Relaxed structures from a DFT study of Rh(PF3)2 adsorbed on Si-terminated MnP-type RhSi(011) (axes b < a < c)

They can include metastable forms and reference structures, such as a clean host or a free molecule. Learned potentials proposed many of the starting structures, and made any amorphous part.

A slab (F6P2Rh49Si48), relaxed in rev-vdW-DF2 with the first 48 atoms held:
105
Lattice="13.2151 0 0 -5.5688 11.9845 0 0 0 25" pbc="T T F"
Si 12.645 1.027 6
Si 5.431 1.414 6
Si 7.949 4.023 6
Si 0.735 4.41 6
Si 3.253 7.019 6
Si 9.255 7.406 6
Si -1.443 10.016 6
Si 4.559 10.403 6
Rh 10.353 0.718 6.726
Rh 1.421 2.201 6.726
Rh 5.657 3.714 6.726
Rh 9.94 5.197 6.726
Rh 0.961 6.71 6.726
Rh 5.244 8.194 6.726
Rh -3.735 9.707 6.726
Rh 0.548 11.19 6.726
Rh 3.475 0.243 6.992
Rh 7.711 1.756 6.992
Rh -1.221 3.239 6.992
Rh 3.015 4.752 6.992
Rh 7.298 6.235 6.992
Rh -1.681 7.748 6.992
Rh 2.602 9.231 6.992
Rh 6.838 10.744 6.992
Si 3.701 2.543 7.718
Si 9.702 2.93 7.718
Si -0.995 5.539 7.718
Si 5.006 5.926 7.718
Si 7.524 8.535 7.718
Si 0.31 8.922 7.718
Si 2.828 11.531 7.718
Si -4.386 11.918 7.718
Si 0.161 2.173 8.795
Si 6.162 2.559 8.795
Si 8.68 5.169 8.795
Si 1.466 5.556 8.795
Si 3.984 8.165 8.795
Si -3.23 8.552 8.795
Si -0.712 11.161 8.795
Si 5.289 11.548 8.795
Rh 6.848 0.35 9.521
Rh 11.084 1.863 9.521
Rh 2.152 3.346 9.521
Rh 6.388 4.859 9.521
Rh -2.544 6.343 9.521
Rh 1.692 7.856 9.521
Rh 5.975 9.339 9.521
Rh -3.004 10.852 9.521
Rh 4.224 1.392 9.737
Rh 8.447 2.925 9.74
Rh -0.466 4.392 9.732
Rh 3.743 5.92 9.729
Rh 8.049 7.387 9.735
Rh -0.954 8.918 9.707
Rh 3.344 10.378 9.732
Rh 7.568 11.911 9.735
Si -0.256 6.718 10.442
Si 9.123 0.704 10.481
Si 1.934 1.077 10.487
Si 4.427 3.705 10.474
Si 10.459 4.08 10.503
Si 5.75 7.075 10.477
Si 8.249 9.697 10.474
Si 1.05 10.06 10.498
Si -2.376 9.781 11.635
Si 5.611 0.443 11.669
Si 11.703 0.789 11.669
Si 0.901 3.429 11.66
Si 7.007 3.783 11.666
Si 9.456 6.421 11.678
Si 2.265 6.791 11.681
Si 4.734 9.446 11.66
Rh -1.7 7.565 12.143
Rh 3.003 4.569 12.236
Rh 3.316 0.161 12.275
Rh 7.705 1.567 12.26
Rh -1.404 3.143 12.276
Rh 7.131 6.155 12.25
Rh 2.437 9.143 12.274
Rh 6.833 10.559 12.256
Rh 0.275 5.59 12.407
Rh 0.717 1.151 12.505
Rh 5.01 2.634 12.492
Rh 9.232 4.162 12.509
Rh 4.524 7.153 12.49
Rh 8.835 8.62 12.48
Rh -0.159 10.129 12.517
Rh 4.135 11.617 12.501
Si 2.71 2.34 13.047
Si 5.23 4.942 13.032
Si 6.528 8.327 13.035
Si -4.148 10.919 13.039
Si 9.93 1.935 13.053
Si 1.835 11.313 13.055
Si -1.989 5.292 13.246
Si 0.563 7.915 13.211
Rh -0.931 6.8 14.678
F 9.064 7.164 15.508
F 0.828 4.365 15.875
P -2.643 7.471 15.887
P 0.462 5.887 16.107
F -2.798 9.036 16.075
F 1.938 6.426 16.292
F -2.738 7.06 17.409
F 0.086 5.78 17.638

A slab (F6P2Rh49Si48), relaxed in rev-vdW-DF2 with the first 48 atoms held:
105
Lattice="13.2151 0 0 -5.5688 11.9845 0 0 0 25" pbc="T T F"
Si 12.645 1.027 6
Si 5.431 1.414 6
Si 7.949 4.023 6
Si 0.735 4.41 6
Si 3.253 7.019 6
Si 9.255 7.406 6
Si -1.443 10.016 6
Si 4.559 10.403 6
Rh 10.353 0.718 6.726
Rh 1.421 2.201 6.726
Rh 5.657 3.714 6.726
Rh 9.94 5.197 6.726
Rh 0.961 6.71 6.726
Rh 5.244 8.194 6.726
Rh -3.735 9.707 6.726
Rh 0.548 11.19 6.726
Rh 3.475 0.243 6.992
Rh 7.711 1.756 6.992
Rh -1.221 3.239 6.992
Rh 3.015 4.752 6.992
Rh 7.298 6.235 6.992
Rh -1.681 7.748 6.992
Rh 2.602 9.231 6.992
Rh 6.838 10.744 6.992
Si 3.701 2.543 7.718
Si 9.702 2.93 7.718
Si -0.995 5.539 7.718
Si 5.006 5.926 7.718
Si 7.524 8.535 7.718
Si 0.31 8.922 7.718
Si 2.828 11.531 7.718
Si -4.386 11.918 7.718
Si 0.161 2.173 8.795
Si 6.162 2.559 8.795
Si 8.68 5.169 8.795
Si 1.466 5.556 8.795
Si 3.984 8.165 8.795
Si -3.23 8.552 8.795
Si -0.712 11.161 8.795
Si 5.289 11.548 8.795
Rh 6.848 0.35 9.521
Rh 11.084 1.863 9.521
Rh 2.152 3.346 9.521
Rh 6.388 4.859 9.521
Rh -2.544 6.343 9.521
Rh 1.692 7.856 9.521
Rh 5.975 9.339 9.521
Rh -3.004 10.852 9.521
Rh 4.22 1.395 9.732
Rh 8.443 2.925 9.726
Rh 3.745 5.914 9.734
Rh 8.045 7.387 9.73
Rh -0.952 8.912 9.734
Rh 7.566 11.901 9.735
Rh -0.476 4.391 9.751
Rh 3.367 10.414 9.77
Si 9.112 0.742 10.487
Si 1.918 1.087 10.495
Si 4.429 3.701 10.483
Si 10.444 4.082 10.5
Si -0.273 6.706 10.483
Si 5.755 7.07 10.478
Si 8.252 9.691 10.499
Si 1.054 10.075 10.476
Si 11.721 0.795 11.581
Si 4.751 9.419 11.646
Si 5.615 0.464 11.665
Si 0.927 3.457 11.656
Si 7.009 3.788 11.658
Si 9.447 6.472 11.668
Si 2.317 6.784 11.661
Si -2.387 9.787 11.668
Rh 3.307 0.174 12.26
Rh 7.723 1.577 12.271
Rh -1.38 3.139 12.279
Rh 3.021 4.575 12.266
Rh 7.145 6.165 12.259
Rh -1.679 7.576 12.276
Rh 2.436 9.15 12.253
Rh 6.821 10.564 12.317
Rh 5.021 2.637 12.504
Rh 9.223 4.169 12.507
Rh 0.322 5.635 12.488
Rh 4.544 7.154 12.501
Rh 8.841 8.647 12.528
Rh -0.157 10.161 12.495
Rh 4.17 11.578 12.463
Rh 0.734 1.182 12.592
Si 5.251 4.943 13.047
Si -1.985 5.332 13.045
Si 0.548 7.943 13.045
Si 1.85 11.332 13.04
Si 2.727 2.354 13.064
Si 6.541 8.32 13.061
Si -4.149 10.95 13.081
Si 9.836 2.014 13.225
Rh 11.601 0.803 14.129
F 0.227 3.42 15.269
P -0.438 2.011 15.538
F 4.892 9.949 15.461
P 5.053 11.515 15.622
F 3.57 11.828 16.071
F 0.792 1.329 16.262
F 11.991 2.448 16.841
F 5.702 11.484 17.065

A slab (F6P2Rh49Si48), relaxed in rev-vdW-DF2 with the first 48 atoms held:
105
Lattice="13.2151 0 0 -5.5688 11.9845 0 0 0 25" pbc="T T F"
Si 12.645 1.027 6
Si 5.431 1.414 6
Si 7.949 4.023 6
Si 0.735 4.41 6
Si 3.253 7.019 6
Si 9.255 7.406 6
Si -1.443 10.016 6
Si 4.559 10.403 6
Rh 10.353 0.718 6.726
Rh 1.421 2.201 6.726
Rh 5.657 3.714 6.726
Rh 9.94 5.197 6.726
Rh 0.961 6.71 6.726
Rh 5.244 8.194 6.726
Rh -3.735 9.707 6.726
Rh 0.548 11.19 6.726
Rh 3.475 0.243 6.992
Rh 7.711 1.756 6.992
Rh -1.221 3.239 6.992
Rh 3.015 4.752 6.992
Rh 7.298 6.235 6.992
Rh -1.681 7.748 6.992
Rh 2.602 9.231 6.992
Rh 6.838 10.744 6.992
Si 3.701 2.543 7.718
Si 9.702 2.93 7.718
Si -0.995 5.539 7.718
Si 5.006 5.926 7.718
Si 7.524 8.535 7.718
Si 0.31 8.922 7.718
Si 2.828 11.531 7.718
Si -4.386 11.918 7.718
Si 0.161 2.173 8.795
Si 6.162 2.559 8.795
Si 8.68 5.169 8.795
Si 1.466 5.556 8.795
Si 3.984 8.165 8.795
Si -3.23 8.552 8.795
Si -0.712 11.161 8.795
Si 5.289 11.548 8.795
Rh 6.848 0.35 9.521
Rh 11.084 1.863 9.521
Rh 2.152 3.346 9.521
Rh 6.388 4.859 9.521
Rh -2.544 6.343 9.521
Rh 1.692 7.856 9.521
Rh 5.975 9.339 9.521
Rh -3.004 10.852 9.521
Rh 4.216 1.389 9.732
Rh 8.441 2.922 9.734
Rh -0.472 4.388 9.737
Rh 3.751 5.921 9.74
Rh 8.052 7.387 9.73
Rh -0.953 8.917 9.728
Rh 3.354 10.383 9.735
Rh 7.565 11.914 9.705
Si 8.265 9.712 10.442
Si 9.122 0.71 10.473
Si 1.922 1.071 10.5
Si 4.427 3.7 10.481
Si 10.453 4.073 10.487
Si -0.269 6.701 10.473
Si 5.763 7.077 10.502
Si 1.054 10.072 10.476
Si 11.713 0.794 11.634
Si 5.604 0.458 11.66
Si 0.915 3.438 11.67
Si 7.006 3.787 11.67
Si 9.42 6.428 11.659
Si 2.312 6.779 11.666
Si 4.759 9.418 11.678
Si -2.433 9.789 11.683
Rh 6.817 10.562 12.136
Rh -1.692 7.566 12.233
Rh 2.435 9.151 12.249
Rh 3.309 0.155 12.275
Rh 7.705 1.571 12.254
Rh -1.38 3.158 12.275
Rh 3.008 4.562 12.26
Rh 7.115 6.141 12.277
Rh 8.792 8.589 12.409
Rh 0.713 1.139 12.52
Rh 5.008 2.63 12.501
Rh 9.236 4.149 12.505
Rh 0.315 5.631 12.491
Rh 4.537 7.16 12.509
Rh -0.173 10.149 12.489
Rh 4.138 11.617 12.479
Si 9.939 1.932 13.037
Si -1.985 5.337 13.043
Si 0.534 7.938 13.031
Si 1.831 11.323 13.033
Si 2.708 2.323 13.057
Si 5.234 4.932 13.052
Si 6.534 8.29 13.248
Si -4.135 10.908 13.219
Rh 7.553 9.831 14.685
F 4.291 10.019 15.466
F -3.209 7.992 15.788
P 5.78 10.391 15.861
F 5.552 11.945 16.06
P 8.923 9.063 16.211
F -3.335 10.027 17.021
F 8.326 8.278 17.445
F 5.69 9.964 17.379

A slab (F6P2Rh49Si48), relaxed in rev-vdW-DF2 with the first 48 atoms held:
105
Lattice="13.2151 0 0 -5.5688 11.9845 0 0 0 25" pbc="T T F"
Si 12.645 1.027 6
Si 5.431 1.414 6
Si 7.949 4.023 6
Si 0.735 4.41 6
Si 3.253 7.019 6
Si 9.255 7.406 6
Si -1.443 10.016 6
Si 4.559 10.403 6
Rh 10.353 0.718 6.726
Rh 1.421 2.201 6.726
Rh 5.657 3.714 6.726
Rh 9.94 5.197 6.726
Rh 0.961 6.71 6.726
Rh 5.244 8.194 6.726
Rh -3.735 9.707 6.726
Rh 0.548 11.19 6.726
Rh 3.475 0.243 6.992
Rh 7.711 1.756 6.992
Rh -1.221 3.239 6.992
Rh 3.015 4.752 6.992
Rh 7.298 6.235 6.992
Rh -1.681 7.748 6.992
Rh 2.602 9.231 6.992
Rh 6.838 10.744 6.992
Si 3.701 2.543 7.718
Si 9.702 2.93 7.718
Si -0.995 5.539 7.718
Si 5.006 5.926 7.718
Si 7.524 8.535 7.718
Si 0.31 8.922 7.718
Si 2.828 11.531 7.718
Si -4.386 11.918 7.718
Si 0.161 2.173 8.795
Si 6.162 2.559 8.795
Si 8.68 5.169 8.795
Si 1.466 5.556 8.795
Si 3.984 8.165 8.795
Si -3.23 8.552 8.795
Si -0.712 11.161 8.795
Si 5.289 11.548 8.795
Rh 6.848 0.35 9.521
Rh 11.084 1.863 9.521
Rh 2.152 3.346 9.521
Rh 6.388 4.859 9.521
Rh -2.544 6.343 9.521
Rh 1.692 7.856 9.521
Rh 5.975 9.339 9.521
Rh -3.004 10.852 9.521
Rh 4.223 1.393 9.734
Rh 8.442 2.916 9.732
Rh -0.474 4.39 9.734
Rh 8.05 7.391 9.726
Rh -0.95 8.911 9.73
Rh 3.345 10.378 9.736
Rh 3.765 5.944 9.77
Rh 7.569 11.905 9.751
Si 9.133 0.7 10.495
Si 1.937 1.08 10.484
Si 4.433 3.704 10.476
Si 10.446 4.078 10.483
Si -0.273 6.7 10.478
Si 5.788 7.078 10.487
Si 8.256 9.694 10.5
Si 1.052 10.07 10.498
Si 2.28 6.779 11.646
Si 4.738 9.466 11.582
Si 5.622 0.462 11.668
Si 11.699 0.799 11.656
Si 0.917 3.462 11.661
Si 7.01 3.79 11.664
Si 9.437 6.455 11.658
Si -2.372 9.796 11.668
Rh 3.318 0.172 12.276
Rh 7.719 1.574 12.26
Rh -1.384 3.169 12.265
Rh 3.012 4.568 12.254
Rh 7.131 6.169 12.271
Rh -1.68 7.579 12.258
Rh 2.445 9.139 12.317
Rh 6.815 10.558 12.279
Rh 0.715 1.169 12.488
Rh 5.021 2.641 12.495
Rh 9.231 4.167 12.504
Rh 0.313 5.638 12.501
Rh 4.482 7.161 12.463
Rh 8.849 8.623 12.507
Rh -0.143 10.164 12.527
Rh 4.149 11.651 12.592
Si 2.713 2.346 13.045
Si 5.238 4.955 13.041
Si -1.989 5.346 13.047
Si -4.157 10.933 13.045
Si 9.941 1.967 13.064
Si 0.528 7.94 13.06
Si 1.85 11.338 13.081
Si 6.636 8.269 13.226
Rh 4.795 9.361 14.128
F 11.956 0.154 15.271
F 2.686 7.147 15.456
P 5.398 10.934 15.538
P 4.041 7.945 15.623
F 4.941 6.727 16.077
F 4.261 11.752 16.274
F 6.138 10.401 16.834
F 3.738 8.523 17.064

A slab (F6P2Rh49Si48), relaxed in rev-vdW-DF2 with the first 48 atoms held:
105
Lattice="13.2151 0 0 -5.5688 11.9845 0 0 0 25" pbc="T T F"
Si 12.645 1.027 6
Si 5.431 1.414 6
Si 7.949 4.023 6
Si 0.735 4.41 6
Si 3.253 7.019 6
Si 9.255 7.406 6
Si -1.443 10.016 6
Si 4.559 10.403 6
Rh 10.353 0.718 6.726
Rh 1.421 2.201 6.726
Rh 5.657 3.714 6.726
Rh 9.94 5.197 6.726
Rh 0.961 6.71 6.726
Rh 5.244 8.194 6.726
Rh -3.735 9.707 6.726
Rh 0.548 11.19 6.726
Rh 3.475 0.243 6.992
Rh 7.711 1.756 6.992
Rh -1.221 3.239 6.992
Rh 3.015 4.752 6.992
Rh 7.298 6.235 6.992
Rh -1.681 7.748 6.992
Rh 2.602 9.231 6.992
Rh 6.838 10.744 6.992
Si 3.701 2.543 7.718
Si 9.702 2.93 7.718
Si -0.995 5.539 7.718
Si 5.006 5.926 7.718
Si 7.524 8.535 7.718
Si 0.31 8.922 7.718
Si 2.828 11.531 7.718
Si -4.386 11.918 7.718
Si 0.161 2.173 8.795
Si 6.162 2.559 8.795
Si 8.68 5.169 8.795
Si 1.466 5.556 8.795
Si 3.984 8.165 8.795
Si -3.23 8.552 8.795
Si -0.712 11.161 8.795
Si 5.289 11.548 8.795
Rh 6.848 0.35 9.521
Rh 11.084 1.863 9.521
Rh 2.152 3.346 9.521
Rh 6.388 4.859 9.521
Rh -2.544 6.343 9.521
Rh 1.692 7.856 9.521
Rh 5.975 9.339 9.521
Rh -3.004 10.852 9.521
Rh 8.441 2.918 9.734
Rh -0.474 4.391 9.73
Rh 3.744 5.915 9.734
Rh -0.953 8.905 9.736
Rh 3.347 10.383 9.732
Rh 7.57 11.913 9.726
Rh 4.22 1.395 9.751
Rh 8.063 7.418 9.77
Si 9.125 0.705 10.483
Si 1.925 1.085 10.5
Si 4.423 3.71 10.484
Si 10.451 4.074 10.478
Si -0.267 6.695 10.498
Si 5.75 7.079 10.476
Si 8.239 9.73 10.487
Si 1.046 10.075 10.495
Si 9.447 6.422 11.646
Si -2.368 9.783 11.581
Si 5.623 0.46 11.656
Si 11.706 0.792 11.658
Si 0.928 3.475 11.668
Si 7.013 3.788 11.661
Si 2.31 6.791 11.668
Si 4.743 9.452 11.664
Rh 3.316 0.143 12.278
Rh 7.717 1.579 12.265
Rh -1.374 3.168 12.258
Rh 3.017 4.58 12.276
Rh 7.133 6.155 12.254
Rh -1.698 7.566 12.317
Rh 2.434 9.162 12.26
Rh 6.85 10.565 12.271
Rh 0.704 1.172 12.507
Rh 5.019 2.639 12.488
Rh 9.241 4.157 12.501
Rh 0.322 5.651 12.527
Rh 4.539 7.165 12.495
Rh 8.865 8.581 12.463
Rh 4.148 11.625 12.504
Rh -0.138 10.17 12.592
Si 9.946 1.947 13.047
Si 2.711 2.335 13.045
Si 5.244 4.947 13.045
Si 6.546 8.336 13.041
Si -1.978 5.323 13.06
Si 0.547 7.953 13.081
Si 1.854 11.342 13.063
Si -4.252 11.001 13.225
Rh -2.487 9.79 14.128
F 4.933 0.416 15.271
F 9.588 6.949 15.45
P -1.309 10.995 15.537
P -3.459 8.512 15.622
F 8.278 8.827 16.082
F -0.086 10.307 16.266
F -2.099 11.439 16.837
F -2.801 8.47 17.06
